Relaxed structures: I-42d CuGaTe2(110) on P-3m1 SrMg2N2(10-11)

1 cell of CuGaTe2(110) on 2 of SrMg2N2(10-11), with [1-1-1] along [1-210]; the film is strained by +4.8% and −4.4% in the plane and +0.6% along its normal. The learned potential PET-MAD placed the film on the substrate, for up to three pairs of terminations. DFT then relaxed up to 6 Å on each side of the interface, with the rest of the substrate held and the rest of the film rigid, and the same atoms of each slab alone.

The interface (11 Cu, 11 Ga, 28 Mg, 28 N, 14 Sr and 22 Te atoms), relaxed in r2SCAN+rVV10:
114
Lattice="-7.2053 0 0 -1.8013 -7.0607 0 0 0 56" pbc="T T F"
Mg -5.408 -4.285 6.865
Mg -1.805 -4.285 6.865
Sr -5.401 -1.145 7.327
Sr -1.798 -1.145 7.327
N -7.208 -3.344 7.372
N -3.605 -3.344 7.372
N -5.406 -6.245 7.776
N -1.803 -6.245 7.776
Mg -7.209 -5.318 8.456
Mg -3.606 -5.318 8.456
Mg -7.206 -2.837 9.451
Mg -3.604 -2.837 9.451
N -5.405 -1.889 10.142
N -1.802 -1.889 10.142
Sr -5.404 -6.932 10.332
Sr -1.802 -6.932 10.332
N -7.205 -4.833 10.511
N -3.603 -4.833 10.511
Mg -5.405 -3.877 11.149
Mg -1.802 -3.877 11.149
Mg -5.404 -1.472 12.283
Mg -1.801 -1.472 12.283
N -7.205 -0.509 12.968
N -3.603 -0.509 12.968
Sr -7.205 -5.515 13.115
Sr -3.603 -5.515 13.115
N -5.404 -3.459 13.262
N -1.801 -3.459 13.262
Mg -7.205 -2.497 13.947
Mg -3.603 -2.497 13.947
Mg -7.205 -0.094 15.082
Mg -3.603 -0.094 15.082
N -7.205 -6.191 15.767
N -3.603 -6.191 15.767
Sr -5.404 -4.136 15.914
Sr -1.801 -4.136 15.914
N -7.205 -2.081 16.061
N -3.603 -2.081 16.061
Mg -5.404 -1.118 16.746
Mg -1.801 -1.118 16.746
Mg -7.205 -5.776 17.881
Mg -3.603 -5.776 17.881
N -5.404 -4.812 18.566
N -1.801 -4.812 18.566
Sr -7.205 -2.757 18.713
Sr -3.603 -2.757 18.713
N -5.404 -0.702 18.86
N -1.801 -0.702 18.86
Mg -5.404 -6.8 19.545
Mg -1.801 -6.8 19.545
Mg -5.361 -4.385 20.679
Mg -1.847 -4.383 20.68
N -3.601 -3.392 21.27
N -7.21 -3.523 21.419
Sr -5.408 -1.359 21.528
Sr -1.805 -1.335 21.54
N -5.402 -6.395 21.667
N -1.81 -6.388 21.67
Mg -7.206 -5.513 22.172
Mg -3.609 -5.472 22.406
Mg -3.629 -2.992 23.323
Mg -7.184 -2.955 23.458
N -5.396 -2.005 23.998
N -1.797 -2.042 24.091
N -3.647 -4.851 24.347
Sr -0.058 -0.175 24.731
Sr -3.557 -0.121 24.72
N -7.143 -4.873 25.237
Mg -1.975 -3.875 25.161
Mg -5.241 -3.799 25.25
Ga -7.441 -5.31 27.038
Te -5.483 -1.583 27.339
Te -2.837 -5.359 27.551
Cu -3.331 -2.882 27.786
Te -6.327 -5.084 29.474
Te -1.893 -1.572 29.486
Ga -6.542 -2.413 29.583
Cu -3.949 -6.053 29.729
Cu -7.466 -5.963 31.634
Te -2.707 -5.106 31.696
Ga -2.993 -2.455 31.704
Te -5.462 -1.486 31.777
Ga -3.892 -5.985 33.839
Te -6.373 -5.043 33.795
Cu -6.594 -2.461 33.843
Te -1.814 -1.574 33.885
Te -5.416 -1.575 35.93
Ga -7.493 -5.986 35.976
Te -2.77 -5.043 36.02
Cu -2.991 -2.462 35.971
Cu -3.892 -5.992 38.112
Ga -6.594 -2.454 38.108
Te -1.87 -1.513 38.063
Te -6.317 -5.105 38.154
Cu -7.495 -5.992 40.24
Te -2.714 -5.106 40.199
Ga -2.99 -2.455 40.244
Te -5.472 -1.513 40.289
Te -6.373 -5.043 42.332
Ga -3.892 -5.985 42.377
Cu -6.594 -2.461 42.381
Te -1.814 -1.574 42.422
Ga -7.476 -5.988 44.52
Cu -2.999 -2.464 44.516
Te -5.432 -1.583 44.477
Te -2.761 -5.053 44.582
Te -1.876 -1.456 46.599
Te -6.304 -5.114 46.697
Ga -6.638 -2.474 46.662
Cu -3.768 -5.858 46.823
Cu -7.985 -6.216 48.23
Ga -3.301 -2.844 48.279
Te -5.562 -1.617 48.883
Te -2.904 -5.2 49.154

The strained slab of I-42d CuGaTe2(110) alone (11 Cu, 11 Ga and 22 Te atoms), relaxed in r2SCAN+rVV10:
44
Lattice="-7.2053 0 0 -1.8013 -7.0607 0 0 0 35.84" pbc="T T F"
Te -2.898 -5.152 6.901
Te -5.546 -1.63 7.154
Ga -7.956 -6.185 7.777
Cu -3.313 -2.829 7.784
Cu -3.726 -5.921 9.204
Te -6.257 -5.142 9.436
Ga -6.617 -2.504 9.371
Te -1.868 -1.501 9.354
Te -2.724 -5.099 11.447
Cu -7.492 -6.008 11.514
Ga -2.994 -2.443 11.524
Te -5.49 -1.535 11.55
Te -6.375 -5.042 13.607
Ga -3.893 -5.984 13.651
Cu -6.595 -2.46 13.655
Te -1.815 -1.573 13.697
Te -5.417 -1.574 15.742
Ga -7.495 -5.985 15.788
Te -2.771 -5.043 15.832
Cu -2.993 -2.461 15.783
Cu -3.893 -5.991 17.924
Ga -6.595 -2.454 17.92
Te -1.871 -1.512 17.875
Te -6.318 -5.104 17.965
Te -2.715 -5.105 20.011
Cu -7.496 -5.991 20.052
Ga -2.991 -2.454 20.056
Te -5.473 -1.512 20.101
Te -6.375 -5.042 22.144
Ga -3.893 -5.984 22.189
Cu -6.595 -2.46 22.193
Te -1.815 -1.573 22.234
Ga -7.478 -5.987 24.331
Cu -3.001 -2.463 24.328
Te -5.434 -1.582 24.289
Te -2.762 -5.052 24.394
Te -1.877 -1.455 26.411
Te -6.305 -5.113 26.509
Ga -6.639 -2.473 26.474
Cu -3.77 -5.857 26.635
Cu -7.986 -6.215 28.042
Ga -3.302 -2.843 28.091
Te -5.563 -1.616 28.695
Te -2.905 -5.199 28.966
